Relaxed surfaces of LaIrIn (P-62m)

Miller indices refer to the conventional cell with roughly a = 7.7 Å, c = 4.1 Å. A slab's termination, or an adsorbate's site, needn't be the most stable one. Unless it was free, the lattice is the bulk crystal's, which may come from another functional.

A (11-21) slab with CO added as an adsorbate (CIn9Ir9La9O), relaxed in RPBE with the first 15 atoms held:
29
Lattice="8.7982 0 0 -1.361 8.6923 0 0 0 22.7816" pbc="T T F"
La 6.894 3.761 6.928
La 2.649 7.392 6.928
Ir 6.37 0.79 6.957
Ir -0.205 6.416 6.957
In 3.89 2.111 7.189
In 1.484 4.17 7.189
La 0.617 0.721 7.539
In 5.911 6.909 7.846
Ir 4.085 4.774 8.018
Ir 3.038 0.123 9.419
Ir -0.348 3.021 9.419
La 6.041 1.017 9.669
La 0.07 6.126 9.669
In 5.898 4.359 10.12
In 3.394 6.501 10.12
La 2.674 3.126 10.276
In 0.471 0.551 10.808
Ir 5.996 7.008 11.105
Ir 5.053 2.572 12.25
Ir 1.76 5.392 12.251
La 8.108 3.338 12.418
La 2.042 8.527 12.416
In 6.768 0.274 13.061
La 4.578 5.351 13.08
In -0.778 6.734 13.063
Ir 0.715 0.845 13.615
In 2.496 2.917 13.66
C 0.571 0.702 15.47
O 0.482 0.617 16.636

A (11-21) slab with CO added as an adsorbate (CIn9Ir9La9O), relaxed in RPBE with the first 14 atoms held:
29
Lattice="8.7982 0 0 -1.361 8.6923 0 0 0 22.7816" pbc="T T F"
In 2.59 3.027 6.494
Ir 0.85 0.994 6.812
In 6.876 0.231 7.181
La 4.644 5.427 7.248
In -0.835 6.829 7.181
La 8.177 3.333 7.783
La 2.028 8.594 7.783
Ir 5.097 2.648 8.01
Ir 1.828 5.445 8.01
In 0.486 0.568 9.419
Ir 6.076 7.102 9.439
La 2.655 3.103 9.939
In 5.898 4.359 10.161
In 3.394 6.501 10.161
La 6.042 1.033 10.497
La 0.086 6.129 10.497
Ir 3.039 0.194 10.858
Ir -0.279 3.032 10.858
In 6.007 7.021 12.314
Ir 4.204 4.913 12.576
La 0.668 0.781 12.742
In 3.938 2.126 13.011
In 1.492 4.22 13.011
Ir 6.433 0.872 13.232
Ir -0.133 6.491 13.232
La 7.003 3.721 13.342
La 2.593 7.495 13.342
C 4.378 5.117 14.407
O 4.493 5.251 15.583
